Relaxed surfaces of Rh7Zn6PdTe (P3m1)

Miller indices refer to the conventional cell with roughly a = 4.2 Å, c = 13.6 Å. A slab's termination, or an adsorbate's site, needn't be the most stable one. Unless it was free, the lattice is the bulk crystal's, which may come from another functional.

A (0001) slab (2 Pd, 14 Rh, 2 Te and 12 Zn atoms), relaxed in RPBE with the first 21 atoms held:
30
Lattice="4.3479 0 0 0 7.5307 0 0 0 27.9324" pbc="T T F"
Rh 2.174 1.13 6.484
Rh 0 0.077 7.317
Rh 2.174 3.611 7.372
Zn 2.174 6.216 7.946
Zn 0 2.515 8.032
Rh 0 5.043 8.88
Rh 2.174 1.247 8.998
Zn 0 0 9.876
Zn 2.174 3.765 9.876
Rh 0 2.51 10.782
Rh 2.174 6.276 10.782
Zn 2.174 1.255 11.552
Zn 0 5.02 11.552
Pd 0 0 12.506
Pd 2.174 3.765 12.506
Zn 0 2.51 13.425
Zn 2.174 6.276 13.425
Rh 2.174 1.255 14.218
Rh 0 5.02 14.218
Zn 0 0 15.157
Zn 2.174 3.765 15.157
Rh 2.174 6.3 16.139
Rh 0 2.489 16.15
Zn 0 5.01 16.716
Zn 2.174 1.263 16.786
Rh 0 0.023 17.824
Rh 2.174 3.701 17.877
Te 0 2.477 18.849
Te 2.174 6.329 18.821
Rh 0 5.048 19.243

A (0001) slab with H added as an adsorbate (1 H, 4 Pd, 28 Rh, 4 Te and 24 Zn atoms), relaxed in RPBE with the first 46 atoms held:
61
Lattice="4.3479 7.5307 0 -4.3479 7.5307 0 0 0 27.9324" pbc="T T F"
Rh 0 5.048 6.194
Rh 0 12.579 6.194
Te 0 2.477 6.598
Te -2.174 6.329 6.624
Te 2.174 6.329 6.624
Te 0 10.008 6.598
Rh 0 0.026 7.62
Rh 0 7.557 7.62
Rh -2.174 11.228 7.561
Rh 2.174 11.228 7.561
Zn 0 5.013 8.716
Zn -2.174 8.789 8.658
Zn 2.174 8.789 8.658
Zn 0 12.543 8.716
Rh 0 2.51 9.31
Rh -2.174 6.276 9.31
Rh 2.174 6.276 9.31
Rh 0 10.041 9.31
Zn 0 0 10.275
Zn -2.174 3.765 10.275
Zn 2.174 3.765 10.275
Zn 0 7.531 10.275
Rh 0 5.02 11.214
Rh -2.174 8.786 11.214
Rh 2.174 8.786 11.214
Rh 0 12.551 11.214
Zn 0 2.51 12.007
Zn -2.174 6.276 12.007
Zn 2.174 6.276 12.007
Zn 0 10.041 12.007
Pd 0 0 12.927
Pd -2.174 3.765 12.927
Pd 2.174 3.765 12.927
Pd 0 7.531 12.927
Zn 0 5.02 13.881
Zn -2.174 8.786 13.881
Zn 2.174 8.786 13.881
Zn 0 12.551 13.881
Rh 0 2.51 14.651
Rh -2.174 6.276 14.651
Rh 2.174 6.276 14.651
Rh 0 10.041 14.651
Zn 0 0 15.556
Zn -2.174 3.765 15.556
Zn 2.174 3.765 15.556
Zn 0 7.531 15.556
Rh 2.174 8.781 16.448
Rh 0.005 5.044 16.543
Rh -2.174 8.76 16.474
Rh -0.005 12.575 16.543
Zn 0.025 2.527 17.401
Zn -0.025 10.057 17.401
Zn -2.174 6.187 17.477
Zn 2.174 6.242 17.465
Rh 0 0.069 18.095
Rh 0 7.599 18.095
Rh 2.174 11.117 18.059
Rh -2.174 11.212 18.101
Rh -2.174 8.561 19.008
Rh 2.174 8.676 18.966
H -2.174 10.2 19.521

A (0001) slab with H added as an adsorbate (1 H, 4 Pd, 28 Rh, 4 Te and 24 Zn atoms), relaxed in RPBE with the first 46 atoms held:
61
Lattice="4.3479 7.5307 0 -4.3479 7.5307 0 0 0 27.9324" pbc="T T F"
Rh 0 5.048 6.194
Rh 0 12.579 6.194
Te 0 2.477 6.598
Te -2.174 6.329 6.624
Te 2.174 6.329 6.624
Te 0 10.008 6.598
Rh 0 0.026 7.62
Rh 0 7.557 7.62
Rh -2.174 11.228 7.561
Rh 2.174 11.228 7.561
Zn 0 5.013 8.716
Zn -2.174 8.789 8.658
Zn 2.174 8.789 8.658
Zn 0 12.543 8.716
Rh 0 2.51 9.31
Rh -2.174 6.276 9.31
Rh 2.174 6.276 9.31
Rh 0 10.041 9.31
Zn 0 0 10.275
Zn -2.174 3.765 10.275
Zn 2.174 3.765 10.275
Zn 0 7.531 10.275
Rh 0 5.02 11.214
Rh -2.174 8.786 11.214
Rh 2.174 8.786 11.214
Rh 0 12.551 11.214
Zn 0 2.51 12.007
Zn -2.174 6.276 12.007
Zn 2.174 6.276 12.007
Zn 0 10.041 12.007
Pd 0 0 12.927
Pd -2.174 3.765 12.927
Pd 2.174 3.765 12.927
Pd 0 7.531 12.927
Zn 0 5.02 13.881
Zn -2.174 8.786 13.881
Zn 2.174 8.786 13.881
Zn 0 12.551 13.881
Rh 0 2.51 14.651
Rh -2.174 6.276 14.651
Rh 2.174 6.276 14.651
Rh 0 10.041 14.651
Zn 0 0 15.556
Zn -2.174 3.765 15.556
Zn 2.174 3.765 15.556
Zn 0 7.531 15.556
Rh -2.129 8.773 16.441
Rh 2.129 8.773 16.441
Rh 0 12.573 16.539
Rh 0 5.068 16.602
Zn 0 2.397 17.308
Zn -2.178 6.224 17.489
Zn 2.178 6.224 17.489
Zn 0 10.131 17.515
Rh 0 0.019 18.117
Rh -2.063 3.62 18.074
Rh 2.063 3.62 18.074
H 0 4.349 18.133
Rh 0 7.657 18.125
Rh -2.174 8.669 18.958
Rh 2.174 8.669 18.958
